Relaxed surfaces of Y3RhNi2Sb3 (P3m1)

Miller indices refer to the conventional cell with roughly a = 4.5 Å, c = 11.1 Å. A slab's termination, or an adsorbate's site, needn't be the most stable one. Unless it was free, the lattice is the bulk crystal's, which may come from another functional.

A (01-12) slab (16 Ni, 8 Rh, 24 Sb and 24 Y atoms), relaxed in r2SCAN with the first 30 atoms held:
72
Lattice="9.0321 0 0 4.516 13.603 0 0 0 28.1491" pbc="T T F"
Sb 4.516 4.496 12.438
Sb 9.032 4.496 12.438
Y 2.258 6.768 12.442
Y 6.774 6.768 12.442
Sb 4.516 0.026 12.483
Sb 9.032 0.026 12.483
Y 2.258 2.274 12.47
Y 6.774 2.274 12.47
Sb 4.516 9.138 12.514
Sb 9.032 9.138 12.514
Y 6.774 11.411 12.518
Y 11.29 11.411 12.518
Ni 4.516 2.254 14.049
Ni 9.032 2.254 14.049
Rh 4.516 6.86 14.1
Rh 9.032 6.86 14.1
Ni 4.516 11.376 14.087
Ni 9.032 11.376 14.087
Sb 2.258 2.247 15.638
Sb 6.774 2.247 15.638
Y 4.516 4.519 15.642
Y 9.032 4.519 15.642
Y 4.516 0.025 15.669
Y 9.032 0.025 15.669
Sb 6.774 6.889 15.714
Sb 11.29 6.889 15.714
Y 4.516 9.162 15.718
Y 9.032 9.162 15.718
Sb 6.774 11.38 15.683
Sb 11.29 11.38 15.683
Rh 9.032 11.431 7.943
Ni 4.516 6.74 8.133
Ni 9.032 2.265 8.174
Y 9.032 9.041 9.237
Y 4.516 0.125 9.298
Sb 2.227 2.268 9.287
Sb 6.805 2.268 9.287
Y 4.516 4.405 9.302
Y 9.032 4.625 9.306
Sb 2.294 6.759 9.252
Sb 6.738 6.759 9.252
Y 4.516 9.139 9.262
Sb 6.817 11.418 9.327
Sb 11.247 11.418 9.327
Y 4.516 13.549 9.328
Ni 2.255 0.016 10.89
Ni 6.777 0.016 10.89
Ni 2.258 4.499 10.868
Ni 6.774 4.499 10.868
Rh 6.766 9.137 10.86
Rh 11.299 9.137 10.86
Ni 2.28 0.015 17.25
Ni 6.752 0.015 17.25
Rh 2.272 4.576 17.315
Rh 6.761 4.576 17.315
Ni 6.776 9.13 17.289
Ni 11.288 9.13 17.289
Sb 9.032 0.006 18.842
Sb 4.516 0.062 18.8
Y 6.858 11.389 18.828
Y 11.206 11.389 18.828
Y 2.175 2.277 18.877
Y 6.857 2.277 18.877
Sb 4.516 4.504 18.885
Sb 9.032 4.65 18.933
Y 2.342 6.885 18.88
Y 6.69 6.885 18.88
Sb 4.516 9.149 18.886
Sb 9.032 9.118 18.885
Ni 9.032 6.887 20.032
Ni 4.516 11.388 19.973
Rh 4.516 2.273 20.204

A (01-12) slab (8 Ni, 4 Rh, 12 Sb and 12 Y atoms), relaxed in r2SCAN with the first 18 atoms held:
36
Lattice="4.516 0 0 0 13.603 0 0 0 26.5675" pbc="T T F"
Ni 2.258 9.1 10.85
Rh 2.258 4.494 10.9
Ni 2.258 13.581 10.887
Y 2.258 6.835 12.442
Sb 0 9.107 12.438
Y 2.258 2.192 12.518
Sb 0 4.465 12.514
Y 2.258 11.329 12.47
Sb 0 13.577 12.483
Ni 0 11.349 14.049
Ni 0 2.227 14.087
Rh 0 6.743 14.1
Y 0 9.084 15.642
Sb 2.258 11.356 15.638
Sb 2.258 2.223 15.683
Y 0 4.441 15.718
Sb 2.258 6.714 15.714
Y 0 13.578 15.669
Rh 0 2.194 7.906
Ni 0 6.848 8.033
Ni 0 11.328 8.072
Sb 2.258 6.82 9.184
Sb 2.258 11.331 9.221
Sb 2.258 2.215 9.299
Y 0 4.502 9.272
Y 0 9.072 9.333
Y 0 13.59 9.345
Ni 2.258 13.582 17.238
Ni 2.258 4.477 17.286
Rh 2.258 9.027 17.304
Y 2.258 2.21 18.832
Y 2.258 11.314 18.848
Sb 0 13.568 18.813
Sb 0 4.46 18.865
Y 2.258 6.719 18.902
Sb 0 9.01 18.903

A (11-20) slab (10 Ni, 5 Rh, 15 Sb and 15 Y atoms), relaxed in r2SCAN:
45
Lattice="7.822 0 0 0 11.1292 0 0 0 24.3321" pbc="T T F"
Sb 2.533 1.65 7.608
Y 5.215 3.719 7.641
Sb 7.739 5.635 7.611
Sb 5.147 9.236 7.602
Rh 0.087 2.827 7.731
Y 2.579 7.418 7.727
Y 7.734 11.044 7.654
Ni 5.253 6.544 7.886
Ni 2.616 10.219 7.894
Rh 3.964 2.787 9.8
Sb 6.559 1.828 9.886
Y 1.293 3.768 9.887
Sb 3.896 5.592 9.894
Ni 1.344 6.568 9.905
Y 6.519 7.439 9.936
Sb 1.287 9.265 9.907
Ni 6.59 10.23 9.893
Y 3.944 11.088 9.935
Sb 2.624 1.824 12.166
Rh 7.801 2.747 12.166
Y 5.213 3.742 12.166
Sb 0.002 5.613 12.166
Ni 5.195 6.517 12.166
Y 2.617 7.437 12.166
Sb 5.227 9.271 12.166
Ni 2.609 10.18 12.166
Y 0.02 11.097 12.166
Sb 6.559 1.828 14.446
Y 1.293 3.768 14.445
Sb 3.896 5.592 14.438
Ni 1.344 6.568 14.428
Y 6.519 7.439 14.397
Sb 1.287 9.265 14.425
Ni 6.59 10.23 14.439
Y 3.944 11.088 14.397
Rh 3.964 2.787 14.532
Ni 5.253 6.544 16.446
Ni 2.616 10.219 16.438
Rh 0.087 2.827 16.601
Y 2.579 7.418 16.605
Sb 2.533 1.65 16.724
Y 5.215 3.719 16.691
Sb 7.739 5.635 16.722
Sb 5.147 9.236 16.73
Y 7.734 11.044 16.678

A (0001) slab (2 Ni, 1 Rh, 3 Sb and 3 Y atoms), relaxed in r2SCAN with the first 3 atoms held:
9
Lattice="4.516 0 0 -2.258 3.911 0 0 0 24.5684" pbc="T T F"
Sb 2.258 1.304 11.282
Ni 0 2.607 12.202
Y 0 0 13.076
Sb 0 0 7.828
Ni 2.258 1.304 8.507
Y 0 2.607 9.442
Sb 0 2.607 14.957
Rh 0 0 15.808
Y 2.258 1.304 16.832

A (10-14) slab (10 Ni, 5 Rh, 15 Sb and 15 Y atoms), relaxed in r2SCAN with the first 9 atoms held:
45
Lattice="4.516 0 0 0 19.1988 0 0 0 24.4812" pbc="T T F"
Sb 2.258 6.433 12.233
Ni 0 8.029 12.228
Y 2.258 9.598 12.184
Sb 2.258 12.802 12.19
Rh 0 14.416 12.21
Sb 2.258 0.079 12.297
Ni 0 1.667 12.281
Y 2.258 3.247 12.253
Y 2.258 16.074 12.292
Sb 2.258 12.811 7.647
Sb 2.258 0.163 7.681
Y 2.258 3.357 7.735
Sb 2.258 6.498 7.684
Y 2.258 15.95 7.691
Y 2.258 9.629 7.772
Rh 0 1.617 7.87
Ni 0 14.329 7.91
Ni 0 7.976 7.962
Rh 2.258 17.582 9.827
Y 0 12.762 9.936
Sb 0 15.981 9.92
Y 0 0.054 10.03
Sb 0 3.26 10.016
Ni 2.258 4.773 10.005
Y 0 6.414 9.987
Sb 0 9.617 9.956
Ni 2.258 11.129 9.951
Y 0 0.045 14.525
Sb 0 3.259 14.508
Ni 2.258 4.785 14.527
Y 0 6.411 14.459
Sb 0 9.582 14.485
Rh 2.258 11.138 14.516
Y 0 12.844 14.541
Ni 2.258 17.618 14.544
Sb 0 16.085 14.554
Ni 0 1.639 16.524
Rh 0 7.931 16.613
Ni 0 14.457 16.579
Y 2.258 3.256 16.695
Sb 2.258 0.134 16.834
Sb 2.258 6.457 16.793
Y 2.258 9.724 16.791
Y 2.258 16.149 16.752
Sb 2.258 13.028 16.852
